Relaxed surfaces of RbY7Te20 (C2/c)

Miller indices refer to the conventional cell with roughly a = 4.3 Å, b = 27.6 Å, c = 30.4 Å, beta = 90.4°. A slab's termination, or an adsorbate's site, needn't be the most stable one. Unless it was free, the lattice is the bulk crystal's, which may come from another functional.

A (130) slab (6 Rb, 120 Te and 42 Y atoms), relaxed in r2SCAN+rVV10 with the first 62 atoms held:
168
Lattice="15.0391 0 0 0.2243 30.5895 0 0 0 29.4909" pbc="T T F"
Te 3.735 5.237 12.408
Te 3.774 9.71 12.394
Rb 9.228 22.765 12.564
Rb 10.183 7.463 13.066
Te 0.598 20.519 13.237
Te 0.637 24.991 13.223
Te 0.72 3.025 13.346
Te 0.784 11.892 13.346
Te 0.667 16.153 13.272
Te 0.76 29.356 13.279
Te 0.769 7.458 13.354
Te 11.798 11.617 13.533
Te 6.475 20.852 13.492
Te 11.788 25.093 13.578
Te 6.394 24.646 13.724
Te 11.751 29.418 13.681
Te 6.89 2.939 13.793
Te 6.688 7.452 13.78
Te 11.617 16.077 13.758
Te 6.839 16.425 13.82
Te 6.932 29.067 13.82
Te 11.614 20.402 13.876
Te 11.522 3.287 13.989
Te 6.881 11.962 13.952
Y 3.444 20.447 14.541
Y 3.458 25.022 14.583
Y 3.628 2.981 14.693
Y 3.626 7.437 14.697
Y 3.677 11.894 14.727
Y 3.636 16.197 14.674
Y 3.733 29.268 14.67
Y 13.862 0.9 14.821
Y 13.96 13.971 14.817
Y 13.918 18.274 14.764
Y 13.97 22.731 14.794
Y 13.967 27.187 14.798
Y 14.138 5.146 14.908
Y 14.151 9.722 14.95
Te 10.714 18.206 15.539
Te 6.073 26.881 15.502
Te 5.982 9.766 15.615
Te 10.663 1.102 15.671
Te 10.756 13.743 15.671
Te 5.978 14.091 15.733
Te 10.907 22.716 15.711
Te 10.706 27.229 15.697
Te 5.844 0.751 15.81
Te 11.201 5.522 15.767
Te 5.807 5.075 15.913
Te 11.12 9.316 15.999
Te 5.797 18.551 15.958
Te 1.772 18.276 16.145
Te 1.787 22.71 16.137
Te 1.836 27.144 16.145
Te 1.796 0.812 16.212
Te 1.889 14.015 16.219
Te 1.919 5.177 16.268
Te 1.959 9.649 16.254
Rb 7.412 22.705 16.425
Rb 8.368 7.403 16.926
Te 13.821 20.458 17.097
Te 13.861 24.931 17.083
Te 14.981 14.09 8.059
Te 14.687 27.154 8.127
Te 14.861 9.742 8.151
Rb 11.558 8.227 8.864
Te 7.697 7.909 9.334
Te 13.681 11.918 9.331
Te 2.573 2.956 9.403
Te 2.575 16.239 9.423
Te 2.266 20.562 9.371
Te 2.469 24.883 9.353
Te 7.767 28.95 9.363
Te 2.742 29.316 9.441
Te 2.499 7.386 9.475
Te 2.785 11.934 9.493
Te 7.557 24.457 9.525
Te 7.972 12.203 9.589
Te 13.701 16.151 9.645
Te 13.616 24.976 9.583
Te 13.752 29.38 9.656
Te 6.9 18.429 9.934
Te 13.382 3.288 10.031
Te 13.313 20.449 9.986
Y 4.905 20.341 10.848
Y 0.818 0.811 10.942
Y 1.055 9.786 10.943
Y 0.736 18.323 10.887
Y 0.756 22.821 10.883
Y 4.977 25.021 10.903
Y 0.898 27.169 10.895
Y 1.079 5.108 11.005
Y 5.163 7.434 10.996
Y 0.95 14.06 10.955
Y 5.226 16.28 10.979
Y 5.093 2.941 11.085
Y 5.309 11.994 11.123
Te 7.692 26.785 11.089
Y 5.306 29.277 11.065
Te 7.797 9.889 11.265
Te 13.126 5.664 11.482
Te 7.418 0.889 11.664
Te 7.461 4.97 11.668
Te 7.621 14.294 11.664
Te 12.599 18.246 11.674
Te 12.693 22.687 11.723
Te 12.579 1.119 11.756
Te 12.592 27.262 11.805
Te 12.626 13.91 11.87
Te 12.963 9.466 12.021
Te 3.574 22.746 12.323
Te 3.48 18.266 12.417
Te 3.611 27.177 12.421
Te 3.512 0.847 12.504
Te 3.665 14.07 12.501
Te 13.93 16.098 16.99
Te 14.083 29.321 16.987
Te 13.984 2.991 17.07
Te 14.115 11.902 17.074
Te 14.021 7.422 17.168
Te 4.632 20.702 17.47
Te 4.969 16.258 17.621
Te 5.003 2.906 17.686
Te 5.016 29.049 17.735
Te 4.902 7.482 17.768
Te 4.996 11.922 17.817
Te 9.974 15.874 17.827
Te 10.134 25.198 17.823
Te 10.178 29.279 17.827
Te 4.469 24.504 18.009
Te 9.798 20.279 18.226
Y 12.289 0.891 18.426
Te 9.903 3.383 18.402
Y 12.286 18.174 18.367
Y 12.502 27.227 18.406
Y 12.369 13.888 18.512
Y 1.606 16.108 18.535
Y 1.501 20.382 18.548
Y 12.432 22.734 18.494
Y 1.477 25.06 18.486
Y 1.738 29.357 18.549
Y 1.658 2.999 18.596
Y 12.618 5.147 18.588
Y 1.8 7.347 18.608
Y 12.69 9.827 18.643
Y 1.82 11.845 18.604
Te 4.282 9.719 19.505
Te 4.213 26.88 19.46
Te 10.695 11.739 19.557
Te 3.843 0.788 19.835
Te 3.895 14.017 19.846
Te 3.98 5.192 19.908
Te 9.623 17.965 19.901
Te 14.854 0.852 20.049
Te 10.038 5.711 19.966
Te 14.811 18.234 19.998
Te 15.096 22.782 20.016
Te 9.828 1.219 20.128
Te 0.087 5.285 20.138
Te 0.29 9.606 20.12
Te 15.02 13.929 20.067
Te 15.022 27.212 20.088
Te 3.914 18.25 20.16
Te 9.898 22.259 20.157
Rb 6.037 21.941 20.627
Te 2.734 20.426 21.34
Te 2.908 3.015 21.364
Te 2.614 16.078 21.432

A (130) slab (6 Rb, 120 Te and 42 Y atoms), relaxed in r2SCAN+rVV10 with the first 62 atoms held:
168
Lattice="15.0391 0 0 0.2243 30.5895 0 0 0 29.4909" pbc="T T F"
Te 3.735 5.237 12.408
Te 3.774 9.71 12.394
Rb 9.228 22.765 12.564
Rb 10.183 7.463 13.066
Te 0.598 20.519 13.237
Te 0.637 24.991 13.223
Te 0.72 3.025 13.346
Te 0.784 11.892 13.346
Te 0.667 16.153 13.272
Te 0.76 29.356 13.279
Te 0.769 7.458 13.354
Te 11.798 11.617 13.533
Te 6.475 20.852 13.492
Te 11.788 25.093 13.578
Te 6.394 24.646 13.724
Te 11.751 29.418 13.681
Te 6.89 2.939 13.793
Te 6.688 7.452 13.78
Te 11.617 16.077 13.758
Te 6.839 16.425 13.82
Te 6.932 29.067 13.82
Te 11.614 20.402 13.876
Te 11.522 3.287 13.989
Te 6.881 11.962 13.952
Y 3.444 20.447 14.541
Y 3.458 25.022 14.583
Y 3.628 2.981 14.693
Y 3.626 7.437 14.697
Y 3.677 11.894 14.727
Y 3.636 16.197 14.674
Y 3.733 29.268 14.67
Y 13.862 0.9 14.821
Y 13.96 13.971 14.817
Y 13.918 18.274 14.764
Y 13.97 22.731 14.794
Y 13.967 27.187 14.798
Y 14.138 5.146 14.908
Y 14.151 9.722 14.95
Te 10.714 18.206 15.539
Te 6.073 26.881 15.502
Te 5.982 9.766 15.615
Te 10.663 1.102 15.671
Te 10.756 13.743 15.671
Te 5.978 14.091 15.733
Te 10.907 22.716 15.711
Te 10.706 27.229 15.697
Te 5.844 0.751 15.81
Te 11.201 5.522 15.767
Te 5.807 5.075 15.913
Te 11.12 9.316 15.999
Te 5.797 18.551 15.958
Te 1.772 18.276 16.145
Te 1.787 22.71 16.137
Te 1.836 27.144 16.145
Te 1.796 0.812 16.212
Te 1.889 14.015 16.219
Te 1.919 5.177 16.268
Te 1.959 9.649 16.254
Rb 7.412 22.705 16.425
Rb 8.368 7.403 16.926
Te 13.821 20.458 17.097
Te 13.861 24.931 17.083
Te 14.907 14.04 8.07
Te 14.701 27.156 8.12
Te 14.844 9.694 8.163
Rb 11.563 8.187 8.858
Te 7.697 7.923 9.332
Te 2.574 2.956 9.407
Te 13.68 11.859 9.394
Te 2.587 16.236 9.42
Te 2.277 20.563 9.376
Te 2.47 24.886 9.35
Te 7.766 28.94 9.354
Te 2.508 7.381 9.473
Te 2.789 11.937 9.485
Te 7.555 24.459 9.524
Te 2.745 29.318 9.451
Te 7.971 12.201 9.587
Te 13.624 24.986 9.586
Te 13.688 16.142 9.661
Te 13.762 29.381 9.656
Te 13.394 3.28 10.024
Te 6.927 18.423 9.978
Te 13.329 20.45 9.982
Y 0.814 0.818 10.945
Y 1.053 9.796 10.937
Y 0.95 14.061 10.943
Y 0.749 18.317 10.887
Y 4.918 20.34 10.86
Y 0.757 22.819 10.88
Y 4.976 25.019 10.904
Y 0.892 27.168 10.898
Y 1.081 5.116 11.005
Y 5.168 7.436 10.997
Y 5.217 16.278 10.981
Y 5.099 2.941 11.088
Y 5.305 11.993 11.121
Te 7.692 26.784 11.092
Y 5.317 29.275 11.067
Te 7.8 9.895 11.27
Te 13.126 5.658 11.475
Te 7.421 0.888 11.665
Te 12.588 1.118 11.747
Te 7.463 4.971 11.67
Te 7.618 14.289 11.662
Te 12.605 18.25 11.674
Te 12.697 22.688 11.717
Te 12.596 27.261 11.809
Te 12.627 13.904 11.869
Te 12.962 9.459 12.026
Te 3.571 22.746 12.323
Te 3.481 18.272 12.422
Te 3.611 27.178 12.421
Te 3.515 0.846 12.503
Te 3.661 14.068 12.503
Te 13.934 16.1 16.988
Te 14.081 29.322 16.988
Te 13.984 2.99 17.07
Te 14.114 11.896 17.069
Te 14.024 7.422 17.168
Te 4.633 20.709 17.464
Te 4.968 16.264 17.622
Te 4.999 2.907 17.682
Te 5.007 29.05 17.744
Te 4.898 7.48 17.774
Te 4.99 11.918 17.817
Te 9.977 15.879 17.829
Te 10.132 25.197 17.821
Te 10.175 29.28 17.826
Te 4.469 24.511 18.016
Te 9.795 20.274 18.221
Y 12.279 0.893 18.424
Te 9.903 3.384 18.399
Y 12.29 18.175 18.37
Y 12.496 27.227 18.403
Y 12.378 13.891 18.51
Y 1.606 16.107 18.547
Y 12.427 22.732 18.494
Y 1.475 25.052 18.485
Y 1.742 29.35 18.546
Y 1.664 3 18.593
Y 12.619 5.149 18.587
Y 1.799 7.349 18.61
Y 12.677 9.828 18.631
Y 1.807 11.851 18.604
Y 1.503 20.372 18.554
Te 4.266 9.718 19.508
Te 10.668 11.745 19.513
Te 4.201 26.888 19.466
Te 3.833 0.787 19.835
Te 3.907 14.026 19.83
Te 3.971 5.182 19.905
Te 9.625 17.967 19.904
Te 14.85 0.85 20.04
Te 10.04 5.709 19.967
Te 14.806 18.231 20.006
Te 15.087 22.787 20.018
Te 9.829 1.229 20.137
Te 0.086 5.282 20.141
Te 0.279 9.605 20.115
Te 15.008 13.932 20.071
Te 3.915 18.309 20.097
Te 15.021 27.212 20.084
Te 9.898 22.245 20.159
Rb 6.032 21.981 20.633
Te 2.751 20.474 21.328
Te 2.894 3.012 21.371
Te 2.688 16.128 21.421
